Relaxed structures from a DFT study of interstitial F at the coincidence interface of NiAl(110) with bcc Ta(110)

They can include metastable forms and reference structures, such as a clean host or a free molecule. Learned potentials proposed many of the starting structures, and made any amorphous part.

A periodic cell (Al48FNi48Ta36), relaxed in r2SCAN with the first 21 atoms held:
133
Lattice="8.5906 0 0 2.8635 8.0993 0 1.9081 0.719 25.8135" pbc="T T T"
Ta 4.364 1.773 21.035
Ta 7.228 1.773 21.035
Ta 10.091 1.773 21.035
Ta 4.667 7.039 21.037
Ta 7.531 7.039 21.037
Ta 10.395 7.039 21.037
Ta 3.089 4.404 21.104
Ta 5.953 4.404 21.104
Ta 8.816 4.404 21.104
Ni 4.522 8.462 23.332
Ni 7.386 8.462 23.332
Ni 10.249 8.462 23.332
Al 3.049 2.422 23.39
Al 5.913 2.422 23.39
Al 8.776 2.422 23.39
Ni 4.52 4.415 23.36
Ni 7.384 4.415 23.36
Ni 10.247 4.415 23.36
Al 5.99 6.406 23.39
Al 8.854 6.406 23.39
Al 11.718 6.406 23.39
Al 1.177 1.681 1.605
Al 4.041 1.68 1.606
Al 6.905 1.681 1.606
Ni 2.612 3.705 1.606
Ni 5.475 3.706 1.607
Ni 8.339 3.706 1.607
Al 4.047 5.73 1.604
Al 6.91 5.73 1.605
Al 9.774 5.73 1.604
Ni 5.475 7.755 1.598
Ni 8.339 7.755 1.597
Ni 11.203 7.755 1.596
Ni 2.611 1.682 3.631
Ni 5.475 1.683 3.63
Ni 8.339 1.684 3.631
Al 4.043 3.711 3.626
Al 6.907 3.712 3.626
Al 9.772 3.712 3.625
Ni 2.612 5.74 3.623
Ni 5.475 5.739 3.626
Ni 8.341 5.74 3.626
Al 4.043 7.76 3.62
Al 6.907 7.76 3.62
Al 9.772 7.761 3.62
Al 4.04 1.692 5.65
Ni 2.609 3.713 5.647
Ni 5.474 3.713 5.644
Ni 8.342 3.716 5.644
Al 4.042 5.741 5.648
Al 6.907 5.742 5.646
Al 9.773 5.743 5.648
Ni 5.473 7.768 5.637
Ni 8.341 7.77 5.637
Ni 11.205 7.77 5.64
Al 1.18 1.692 5.651
Al 6.911 1.693 5.65
Ni 2.603 1.696 7.68
Ni 5.475 1.698 7.663
Ni 8.349 1.7 7.68
Al 4.039 3.723 7.664
Al 6.907 3.723 7.66
Al 9.768 3.722 7.671
Ni 2.612 5.748 7.676
Ni 5.474 5.747 7.667
Ni 8.341 5.747 7.666
Al 4.047 7.772 7.669
Al 6.907 7.772 7.658
Al 9.776 7.771 7.662
Al 4.055 1.704 9.681
Al 6.895 1.7 9.681
Al 9.771 1.703 9.745
Ni 2.606 3.709 9.689
Ni 5.469 3.715 9.676
Ni 8.321 3.703 9.69
Al 9.775 5.741 9.694
Al 4.04 5.766 9.694
Al 6.907 5.753 9.681
Ni 5.493 7.802 9.689
Ni 8.344 7.79 9.675
Ni 11.209 7.797 9.69
Ni 2.725 1.73 11.729
Ni 5.473 1.71 11.735
Ni 8.224 1.687 11.729
Al 9.719 3.717 11.71
Al 4.025 3.795 11.678
Al 6.855 3.773 11.704
Ni 8.335 5.733 11.71
Ni 5.479 5.779 11.709
Al 6.959 7.742 11.708
Al 9.787 7.721 11.679
Al 4.098 7.799 11.713
Ni 11.203 5.759 11.758
Ta 5.297 3.12 14.033
Ta 2.56 3.326 14.035
Ta 4.082 5.782 13.989
Ta 6.905 5.766 13.986
Ta 9.728 5.753 13.989
Ta 11.256 8.204 14.037
Ta 8.522 8.414 14.036
Ta 8.066 3.158 14.078
Ta 5.753 8.371 14.086
F 9.773 1.715 14.27
Ta 4.07 1.712 16.386
Ta 6.912 1.703 16.385
Ta 3.129 4.431 16.435
Ta 5.995 4.419 16.404
Ta 8.841 4.434 16.427
Ta 4.957 7.091 16.439
Ta 7.803 7.106 16.412
Ta 10.667 7.094 16.444
Ta 9.788 1.707 16.471
Ta 5.04 3.072 18.695
Ta 7.911 3.071 18.701
Ta 10.773 3.076 18.72
Ta 4.011 5.742 18.714
Ta 6.872 5.74 18.703
Ta 9.73 5.742 18.714
Ta 5.936 8.464 18.747
Ta 8.799 8.463 18.741
Ta 11.66 8.459 18.767
Ni 4.511 2.371 25.398
Ni 7.374 2.371 25.398
Ni 10.237 2.37 25.398
Al 5.952 4.418 25.399
Al 8.816 4.418 25.4
Al 11.679 4.418 25.399
Ni 4.53 6.466 25.397
Ni 7.394 6.466 25.397
Ni 10.257 6.466 25.398
Al 5.953 8.469 25.378
Al 8.816 8.469 25.379
Al 11.68 8.469 25.378

A periodic cell (Al48FNi48Ta36), relaxed in r2SCAN with the first 21 atoms held:
133
Lattice="8.5906 0 0 2.8635 8.0993 0 1.9081 0.719 25.8135" pbc="T T T"
Ta 4.364 1.773 21.035
Ta 7.228 1.773 21.035
Ta 10.091 1.773 21.035
Ta 4.667 7.039 21.037
Ta 7.531 7.039 21.037
Ta 10.395 7.039 21.037
Ta 3.089 4.404 21.104
Ta 5.953 4.404 21.104
Ta 8.816 4.404 21.104
Ni 4.522 8.462 23.332
Ni 7.386 8.462 23.332
Ni 10.249 8.462 23.332
Al 3.049 2.422 23.39
Al 5.913 2.422 23.39
Al 8.776 2.422 23.39
Ni 4.52 4.415 23.36
Ni 7.384 4.415 23.36
Ni 10.247 4.415 23.36
Al 5.99 6.406 23.39
Al 8.854 6.406 23.39
Al 11.718 6.406 23.39
Al 1.125 1.555 1.601
Al 3.989 1.555 1.602
Al 6.852 1.555 1.602
Ni 2.56 3.575 1.605
Ni 5.423 3.576 1.604
Ni 8.285 3.575 1.605
Al 3.994 5.604 1.601
Al 6.858 5.604 1.602
Al 9.722 5.604 1.601
Ni 5.422 7.631 1.593
Ni 8.287 7.63 1.593
Ni 11.15 7.63 1.593
Ni 2.532 1.492 3.623
Ni 5.396 1.491 3.625
Ni 8.26 1.494 3.625
Al 3.966 3.521 3.623
Al 6.827 3.521 3.623
Al 9.693 3.522 3.621
Ni 2.534 5.545 3.62
Ni 5.396 5.546 3.62
Ni 8.262 5.545 3.62
Al 3.963 7.57 3.613
Al 6.829 7.57 3.612
Al 9.693 7.571 3.614
Al 1.075 1.446 5.645
Al 3.937 1.444 5.643
Al 6.804 1.446 5.646
Ni 2.506 3.468 5.642
Ni 5.37 3.467 5.645
Ni 8.237 3.473 5.64
Al 3.938 5.494 5.642
Al 6.802 5.495 5.637
Al 9.67 5.496 5.642
Ni 5.369 7.525 5.622
Ni 8.236 7.526 5.624
Ni 11.101 7.527 5.628
Al 6.774 7.462 7.64
Al 9.645 7.46 7.649
Ni 2.476 1.393 7.67
Ni 5.341 1.395 7.667
Ni 8.212 1.393 7.675
Al 3.908 3.41 7.661
Al 6.779 3.408 7.659
Al 9.638 3.41 7.661
Ni 2.486 5.429 7.669
Ni 5.347 5.426 7.661
Ni 8.208 5.433 7.653
Al 3.916 7.459 7.653
Ni 8.175 7.392 9.642
Al 3.879 1.321 9.692
Al 6.729 1.311 9.688
Al 9.605 1.314 9.709
Ni 2.441 3.336 9.691
Ni 5.314 3.334 9.677
Ni 8.182 3.321 9.687
Al 3.906 5.373 9.689
Al 6.757 5.363 9.679
Al 9.618 5.36 9.678
Ni 5.337 7.403 9.662
Ni 11.055 7.392 9.67
Al 9.58 7.319 11.62
Ni 2.435 1.326 11.738
Ni 8.069 1.258 11.742
Al 3.841 3.342 11.685
Al 6.706 3.295 11.683
Al 9.564 3.284 11.741
Ni 8.168 5.25 11.702
Ni 5.341 5.285 11.748
Ni 11.047 5.313 11.714
Al 6.78 7.331 11.666
Al 3.935 7.354 11.66
Ni 5.238 1.312 11.767
Ta 9.611 5.548 13.934
Ta 9.318 0.784 13.969
Ta 5.196 3.14 14.046
Ta 4.101 5.736 14.015
Ta 6.885 5.782 14.016
Ta 3.414 0.489 14.051
Ta 6.192 0.527 14.054
Ta 8.009 3.149 14.09
Ta 2.384 3.172 14.093
F 10.895 7.207 14.279
Ta 4.207 1.757 16.429
Ta 3.181 4.467 16.442
Ta 6.026 4.466 16.415
Ta 8.897 4.462 16.438
Ta 5.102 7.168 16.391
Ta 7.942 7.155 16.387
Ta 7.052 1.767 16.455
Ta 9.931 1.771 16.46
Ta 10.809 7.162 16.453
Ta 5.088 3.102 18.714
Ta 7.952 3.099 18.721
Ta 10.822 3.099 18.725
Ta 4.053 5.772 18.701
Ta 6.927 5.765 18.696
Ta 9.782 5.762 18.714
Ta 6.014 8.477 18.753
Ta 8.88 8.474 18.754
Ta 11.743 8.484 18.77
Ni 4.485 2.319 25.396
Ni 7.348 2.319 25.395
Ni 10.211 2.319 25.396
Al 5.925 4.364 25.398
Al 8.788 4.364 25.398
Al 11.652 4.364 25.398
Ni 4.504 6.415 25.395
Ni 7.369 6.415 25.396
Ni 10.232 6.415 25.396
Al 5.926 8.415 25.376
Al 8.789 8.415 25.377
Al 11.653 8.415 25.376

A periodic cell (Al48FNi48Ta36), relaxed in r2SCAN with the first 21 atoms held:
133
Lattice="8.5906 0 0 2.8635 8.0993 0 1.9081 0.719 25.8135" pbc="T T T"
Ta 4.364 1.773 21.035
Ta 7.228 1.773 21.035
Ta 10.091 1.773 21.035
Ta 4.667 7.039 21.037
Ta 7.531 7.039 21.037
Ta 10.395 7.039 21.037
Ta 3.089 4.404 21.104
Ta 5.953 4.404 21.104
Ta 8.816 4.404 21.104
Ni 4.522 8.462 23.332
Ni 7.386 8.462 23.332
Ni 10.249 8.462 23.332
Al 3.049 2.422 23.39
Al 5.913 2.422 23.39
Al 8.776 2.422 23.39
Ni 4.52 4.415 23.36
Ni 7.384 4.415 23.36
Ni 10.247 4.415 23.36
Al 5.99 6.406 23.39
Al 8.854 6.406 23.39
Al 11.718 6.406 23.39
Al 1.23 1.801 1.604
Al 4.094 1.801 1.605
Al 6.957 1.801 1.605
Ni 2.666 3.83 1.603
Ni 5.528 3.831 1.603
Ni 8.393 3.83 1.603
Al 4.099 5.851 1.6
Al 6.963 5.851 1.6
Al 9.827 5.851 1.6
Ni 5.529 7.875 1.597
Ni 8.392 7.873 1.596
Ni 11.255 7.874 1.596
Ni 2.691 1.865 3.63
Ni 5.554 1.868 3.631
Ni 8.418 1.867 3.628
Al 4.122 3.893 3.621
Al 6.986 3.893 3.619
Al 9.851 3.893 3.619
Ni 2.691 5.925 3.618
Ni 5.553 5.926 3.618
Ni 8.419 5.924 3.617
Al 4.122 7.943 3.617
Al 6.987 7.944 3.619
Al 9.849 7.944 3.619
Al 1.285 1.929 5.649
Al 4.146 1.929 5.65
Al 7.013 1.93 5.648
Ni 2.714 3.947 5.636
Ni 5.579 3.949 5.633
Ni 8.446 3.95 5.63
Al 4.145 5.977 5.641
Al 7.013 5.978 5.636
Al 9.875 5.979 5.641
Ni 5.577 7.998 5.635
Ni 8.444 8.005 5.64
Ni 11.308 8.003 5.637
Al 7.041 4.021 7.644
Ni 2.738 1.991 7.681
Ni 5.609 1.989 7.674
Ni 8.475 1.99 7.676
Al 4.169 4.023 7.653
Al 9.897 4.024 7.657
Ni 2.737 6.054 7.666
Ni 5.606 6.05 7.651
Ni 8.467 6.058 7.66
Al 4.176 8.072 7.66
Al 7.035 8.074 7.659
Al 9.905 8.073 7.661
Ni 5.64 4.099 9.645
Al 4.219 2.082 9.694
Al 7.071 2.071 9.697
Al 9.936 2.079 9.715
Ni 2.757 4.101 9.673
Ni 8.477 4.089 9.667
Al 4.196 6.133 9.677
Al 7.056 6.13 9.68
Al 9.908 6.121 9.69
Ni 5.632 8.172 9.688
Ni 8.498 8.16 9.68
Ni 11.373 8.158 9.692
Al 4.234 4.18 11.621
Ni 2.879 2.146 11.749
Ni 8.516 2.078 11.743
Al 9.88 4.147 11.664
Al 7.035 4.17 11.67
Ni 5.642 6.249 11.704
Ni 8.473 6.216 11.747
Ni 11.361 6.189 11.711
Al 4.249 8.217 11.745
Al 7.105 8.205 11.689
Al 9.973 8.158 11.69
Ni 5.712 2.091 11.768
Ta 4.197 5.962 13.941
Ta 10.211 2.626 13.984
Ta 6.926 5.732 14.019
Ta 9.711 5.78 14.02
Ta 4.741 2.869 14.053
Ta 7.518 2.908 14.055
Ta 11.428 8.332 14.096
Ta 5.799 8.357 14.096
Ta 8.615 8.364 14.052
F 2.916 4.298 14.272
Ta 3.921 1.635 16.449
Ta 6.766 1.643 16.425
Ta 2.985 4.35 16.448
Ta 8.694 4.344 16.382
Ta 5.853 4.356 16.377
Ta 4.895 7.048 16.448
Ta 7.764 7.042 16.425
Ta 9.633 1.63 16.46
Ta 10.61 7.042 16.454
Ta 10.689 3.05 18.723
Ta 4.954 3.059 18.703
Ta 7.827 3.058 18.705
Ta 3.96 5.712 18.726
Ta 6.819 5.706 18.709
Ta 9.693 5.701 18.712
Ta 5.89 8.423 18.767
Ta 8.751 8.424 18.755
Ta 11.61 8.424 18.77
Ni 4.537 2.42 25.398
Ni 7.4 2.42 25.397
Ni 10.263 2.42 25.398
Al 5.979 4.469 25.397
Al 8.843 4.469 25.398
Al 11.707 4.469 25.397
Ni 4.557 6.515 25.394
Ni 7.42 6.514 25.394
Ni 10.283 6.514 25.394
Al 5.98 8.52 25.378
Al 8.843 8.52 25.378
Al 11.706 8.52 25.378

A periodic cell (Al48FNi48Ta36), relaxed in r2SCAN with the first 21 atoms held:
133
Lattice="8.5906 0 0 2.8635 8.0993 0 1.9081 0.719 25.8135" pbc="T T T"
Ta 4.364 1.773 21.035
Ta 7.228 1.773 21.035
Ta 10.091 1.773 21.035
Ta 4.667 7.039 21.037
Ta 7.531 7.039 21.037
Ta 10.395 7.039 21.037
Ta 3.089 4.404 21.104
Ta 5.953 4.404 21.104
Ta 8.816 4.404 21.104
Ni 4.522 8.462 23.332
Ni 7.386 8.462 23.332
Ni 10.249 8.462 23.332
Al 3.049 2.422 23.39
Al 5.913 2.422 23.39
Al 8.776 2.422 23.39
Ni 4.52 4.415 23.36
Ni 7.384 4.415 23.36
Ni 10.247 4.415 23.36
Al 5.99 6.406 23.39
Al 8.854 6.406 23.39
Al 11.718 6.406 23.39
Al 1.168 1.669 1.598
Al 4.033 1.669 1.599
Al 6.897 1.669 1.599
Ni 2.603 3.693 1.602
Ni 5.468 3.695 1.601
Ni 8.33 3.694 1.6
Al 4.037 5.718 1.596
Al 6.903 5.719 1.596
Al 9.766 5.718 1.596
Ni 5.467 7.743 1.586
Ni 8.332 7.744 1.588
Ni 11.194 7.743 1.587
Ni 2.597 1.662 3.618
Ni 5.466 1.666 3.622
Ni 8.326 1.663 3.622
Al 4.031 3.692 3.616
Al 6.897 3.693 3.617
Al 9.757 3.692 3.616
Ni 2.598 5.717 3.615
Ni 5.464 5.72 3.609
Ni 8.329 5.722 3.613
Al 4.029 7.741 3.603
Al 6.897 7.743 3.605
Al 9.759 7.742 3.608
Al 1.163 1.671 5.638
Al 4.025 1.67 5.634
Al 6.894 1.667 5.643
Ni 2.593 3.695 5.633
Ni 5.461 3.686 5.634
Ni 8.323 3.693 5.638
Al 4.03 5.717 5.627
Al 6.889 5.717 5.627
Al 9.754 5.721 5.636
Ni 5.456 7.747 5.606
Ni 8.325 7.747 5.622
Ni 11.188 7.745 5.621
Al 4.023 3.694 7.648
Ni 2.605 5.728 7.647
Ni 5.455 5.704 7.646
Ni 8.305 5.72 7.649
Al 4.043 7.747 7.634
Al 6.864 7.744 7.62
Ni 2.592 1.69 7.661
Ni 5.447 1.665 7.66
Ni 8.326 1.675 7.671
Al 6.883 3.687 7.653
Al 9.748 3.701 7.651
Al 9.758 7.746 7.652
Al 9.746 5.701 9.644
Ni 8.239 7.755 9.601
Ni 11.263 7.758 9.65
Al 4.008 1.668 9.695
Al 6.882 1.678 9.69
Al 9.763 1.671 9.689
Ni 2.587 3.673 9.67
Ni 5.434 3.661 9.673
Ni 8.308 3.673 9.675
Al 4.038 5.708 9.673
Al 6.869 5.699 9.673
Ni 5.464 7.753 9.681
Al 9.723 7.739 11.403
Ni 8.382 1.698 11.725
Al 3.966 3.722 11.7
Al 6.835 3.685 11.691
Al 9.725 3.728 11.697
Ni 8.304 5.649 11.681
Ni 5.46 5.692 11.747
Ni 11.178 5.669 11.658
Al 4.062 7.691 11.717
Al 6.938 7.688 11.696
Ni 2.58 1.657 11.753
Ni 5.394 1.694 11.755
F 9.931 7.649 13.183
Ta 4.017 5.767 14
Ta 6.917 5.764 13.99
Ta 2.407 3.075 14.076
Ta 5.283 3.209 14.068
Ta 8.143 3.151 14.056
Ta 9.773 5.639 14.052
Ta 5.682 8.4 14.06
Ta 8.718 0.421 14.222
Ta 5.509 0.461 14.212
Ta 4.071 1.731 16.412
Ta 6.941 1.719 16.392
Ta 9.819 1.725 16.444
Ta 3.127 4.433 16.417
Ta 5.994 4.443 16.426
Ta 8.856 4.417 16.425
Ta 4.952 7.108 16.435
Ta 7.825 7.097 16.439
Ta 10.695 7.098 16.466
Ta 5.057 3.08 18.705
Ta 7.908 3.078 18.704
Ta 10.785 3.073 18.706
Ta 4.012 5.745 18.714
Ta 6.87 5.747 18.712
Ta 9.737 5.739 18.712
Ta 5.945 8.459 18.758
Ta 8.806 8.465 18.759
Ta 11.672 8.465 18.768
Ni 4.506 2.366 25.394
Ni 7.37 2.366 25.395
Ni 10.233 2.367 25.393
Al 5.947 4.413 25.396
Al 8.811 4.414 25.395
Al 11.675 4.413 25.396
Ni 4.526 6.462 25.393
Ni 7.39 6.462 25.393
Ni 10.254 6.462 25.392
Al 5.948 8.464 25.373
Al 8.812 8.464 25.374
Al 11.675 8.464 25.373

A periodic cell (Al48FNi48Ta36), relaxed in r2SCAN with the first 21 atoms held:
133
Lattice="8.5906 0 0 2.8635 8.0993 0 1.9081 0.719 25.8135" pbc="T T T"
Ta 4.364 1.773 21.035
Ta 7.228 1.773 21.035
Ta 10.091 1.773 21.035
Ta 4.667 7.039 21.037
Ta 7.531 7.039 21.037
Ta 10.395 7.039 21.037
Ta 3.089 4.404 21.104
Ta 5.953 4.404 21.104
Ta 8.816 4.404 21.104
Ni 4.522 8.462 23.332
Ni 7.386 8.462 23.332
Ni 10.249 8.462 23.332
Al 3.049 2.422 23.39
Al 5.913 2.422 23.39
Al 8.776 2.422 23.39
Ni 4.52 4.415 23.36
Ni 7.384 4.415 23.36
Ni 10.247 4.415 23.36
Al 5.99 6.406 23.39
Al 8.854 6.406 23.39
Al 11.718 6.406 23.39
Al 1.185 1.688 1.6
Al 4.048 1.688 1.6
Al 6.914 1.689 1.599
Ni 2.619 3.713 1.597
Ni 5.484 3.714 1.595
Ni 8.348 3.714 1.596
Al 4.053 5.738 1.595
Al 6.919 5.739 1.595
Al 9.782 5.739 1.596
Ni 5.482 7.761 1.592
Ni 8.348 7.764 1.593
Ni 11.212 7.763 1.59
Ni 2.621 1.694 3.623
Ni 5.489 1.697 3.619
Ni 8.351 1.697 3.623
Al 4.054 3.723 3.611
Al 6.922 3.725 3.609
Al 9.782 3.724 3.614
Ni 2.623 5.752 3.612
Ni 5.487 5.754 3.608
Ni 8.353 5.758 3.614
Al 4.054 7.774 3.612
Al 6.919 7.775 3.611
Al 9.784 7.775 3.611
Al 1.193 1.711 5.644
Al 4.061 1.708 5.635
Al 6.924 1.707 5.639
Ni 2.626 3.73 5.63
Ni 5.494 3.729 5.614
Ni 8.354 3.731 5.63
Al 4.061 5.759 5.626
Al 6.921 5.759 5.627
Al 9.787 5.755 5.635
Ni 5.489 7.791 5.627
Ni 8.357 7.782 5.627
Ni 11.218 7.783 5.63
Al 4.085 3.743 7.624
Al 6.907 3.74 7.636
Ni 2.645 5.768 7.648
Ni 5.494 5.784 7.645
Ni 8.345 5.76 7.646
Al 6.927 7.793 7.646
Al 9.793 7.786 7.648
Ni 2.64 1.724 7.661
Ni 5.494 1.698 7.662
Ni 8.351 1.713 7.674
Al 9.783 3.742 7.655
Al 4.066 7.801 7.651
Ni 2.71 3.741 9.605
Al 9.795 5.796 9.644
Al 4.077 1.728 9.696
Al 6.912 1.726 9.691
Al 9.794 1.718 9.691
Ni 5.485 3.743 9.683
Ni 8.277 3.739 9.651
Al 4.081 5.798 9.673
Al 6.912 5.789 9.672
Ni 5.516 7.835 9.672
Ni 8.364 7.824 9.667
Ni 11.231 7.825 9.675
Al 9.814 3.757 11.405
Ni 8.294 1.709 11.729
Al 4.011 3.817 11.696
Al 6.889 3.813 11.717
Ni 5.491 5.811 11.748
Ni 8.363 5.832 11.655
Ni 11.237 5.856 11.678
Al 4.115 7.818 11.693
Al 6.987 7.782 11.701
Al 9.814 7.778 11.7
Ni 2.688 1.711 11.756
Ni 5.501 1.753 11.755
F 9.622 3.879 13.187
Ta 4.029 5.764 13.99
Ta 6.931 5.758 13.998
Ta 5.276 3.131 14.059
Ta 9.76 5.893 14.055
Ta 5.674 8.307 14.071
Ta 11.405 8.372 14.062
Ta 8.549 8.457 14.081
Ta 2.585 2.949 14.21
Ta 7.97 3.002 14.217
Ta 4.049 1.681 16.41
Ta 6.896 1.689 16.445
Ta 9.769 1.692 16.391
Ta 3.111 4.427 16.427
Ta 5.982 4.412 16.427
Ta 4.94 7.076 16.436
Ta 7.807 7.089 16.427
Ta 10.671 7.105 16.436
Ta 8.829 4.426 16.459
Ta 5.032 3.076 18.711
Ta 7.896 3.069 18.717
Ta 10.761 3.068 18.708
Ta 4.005 5.734 18.716
Ta 6.865 5.734 18.713
Ta 9.732 5.741 18.713
Ta 5.924 8.45 18.749
Ta 8.786 8.458 18.756
Ta 11.659 8.455 18.753
Ni 4.514 2.374 25.395
Ni 7.377 2.374 25.395
Ni 10.241 2.373 25.394
Al 5.956 4.421 25.395
Al 8.82 4.421 25.394
Al 11.683 4.421 25.395
Ni 4.534 6.47 25.392
Ni 7.398 6.47 25.392
Ni 10.262 6.469 25.392
Al 5.957 8.472 25.374
Al 8.821 8.472 25.375
Al 11.683 8.472 25.375

A periodic cell (Al48FNi48Ta36), relaxed in r2SCAN with the first 21 atoms held:
133
Lattice="8.5906 0 0 2.8635 8.0993 0 1.9081 0.719 25.8135" pbc="T T T"
Ta 4.364 1.773 21.035
Ta 7.228 1.773 21.035
Ta 10.091 1.773 21.035
Ta 4.667 7.039 21.037
Ta 7.531 7.039 21.037
Ta 10.395 7.039 21.037
Ta 3.089 4.404 21.104
Ta 5.953 4.404 21.104
Ta 8.816 4.404 21.104
Ni 4.522 8.462 23.332
Ni 7.386 8.462 23.332
Ni 10.249 8.462 23.332
Al 3.049 2.422 23.39
Al 5.913 2.422 23.39
Al 8.776 2.422 23.39
Ni 4.52 4.415 23.36
Ni 7.384 4.415 23.36
Ni 10.247 4.415 23.36
Al 5.99 6.406 23.39
Al 8.854 6.406 23.39
Al 11.718 6.406 23.39
Al 1.174 1.714 1.599
Al 4.037 1.714 1.6
Al 6.901 1.714 1.599
Ni 2.608 3.74 1.602
Ni 5.472 3.74 1.6
Ni 8.335 3.741 1.6
Al 4.043 5.762 1.595
Al 6.907 5.763 1.595
Al 9.77 5.763 1.596
Ni 5.471 7.788 1.588
Ni 8.336 7.788 1.589
Ni 11.2 7.787 1.587
Ni 2.606 1.734 3.623
Ni 5.471 1.731 3.622
Ni 8.332 1.733 3.623
Al 4.04 3.759 3.617
Al 6.902 3.76 3.617
Al 9.764 3.76 3.617
Ni 2.608 5.788 3.61
Ni 5.471 5.79 3.609
Ni 8.332 5.792 3.611
Al 4.038 7.81 3.606
Al 6.901 7.811 3.607
Al 9.767 7.81 3.606
Al 1.17 1.757 5.639
Al 4.038 1.756 5.638
Al 6.902 1.756 5.64
Ni 2.605 3.773 5.635
Ni 5.469 3.772 5.638
Ni 8.329 3.776 5.638
Al 4.039 5.803 5.625
Al 6.897 5.803 5.63
Al 9.764 5.802 5.625
Ni 5.468 7.834 5.62
Ni 8.333 7.829 5.619
Ni 11.196 7.83 5.619
Ni 2.606 5.834 7.632
Ni 5.458 5.833 7.646
Ni 8.332 5.831 7.635
Al 4.038 7.858 7.64
Al 6.9 7.855 7.636
Al 9.769 7.857 7.641
Ni 2.602 1.783 7.656
Ni 5.469 1.774 7.661
Ni 8.331 1.78 7.67
Al 4.032 3.806 7.656
Al 6.891 3.806 7.66
Al 9.758 3.806 7.654
Al 6.881 5.853 9.643
Al 9.77 5.859 9.646
Ni 8.339 7.908 9.646
Al 4.035 1.808 9.675
Al 6.905 1.817 9.697
Al 9.763 1.813 9.697
Ni 2.586 3.81 9.679
Ni 5.437 3.815 9.696
Ni 8.32 3.82 9.68
Al 4.026 5.854 9.666
Ni 5.477 7.904 9.653
Ni 11.215 7.911 9.657
Ni 8.318 5.884 11.62
Al 9.812 7.899 11.646
Ni 2.628 1.752 11.72
Ni 5.451 1.832 11.713
Al 3.93 3.877 11.714
Al 6.834 3.875 11.69
Al 9.695 3.888 11.701
Ni 5.455 5.877 11.712
Ni 11.177 5.912 11.687
Al 4.087 7.857 11.673
Al 6.966 7.853 11.661
Ni 8.359 1.814 11.769
Ta 9.559 6.005 13.825
Ta 4.061 5.849 13.943
Ta 5.686 0.439 14.008
Ta 2.203 2.845 13.993
Ta 6.872 5.775 13.961
Ta 5.194 3.133 14.053
Ta 8.012 3.111 14.065
Ta 5.718 8.281 14.051
Ta 11.424 8.402 14.063
F 10.97 4.812 14.787
Ta 4.055 1.664 16.375
Ta 6.91 1.719 16.399
Ta 9.766 1.689 16.399
Ta 5.986 4.406 16.41
Ta 8.781 4.396 16.44
Ta 4.932 7.082 16.433
Ta 7.821 7.097 16.394
Ta 10.659 7.16 16.461
Ta 3.244 4.311 16.614
Ta 10.751 3.043 18.735
Ta 5.037 3.061 18.697
Ta 7.895 3.072 18.711
Ta 6.881 5.727 18.707
Ta 9.752 5.73 18.693
Ta 5.946 8.444 18.739
Ta 8.804 8.445 18.738
Ta 11.664 8.469 18.745
Ta 4.022 5.75 18.756
Ni 4.508 2.384 25.394
Ni 7.372 2.384 25.395
Ni 10.235 2.384 25.394
Al 5.95 4.432 25.396
Al 8.814 4.432 25.396
Al 11.677 4.432 25.396
Ni 4.529 6.479 25.393
Ni 7.392 6.479 25.392
Ni 10.256 6.479 25.393
Al 5.951 8.482 25.373
Al 8.814 8.483 25.374
Al 11.678 8.483 25.374
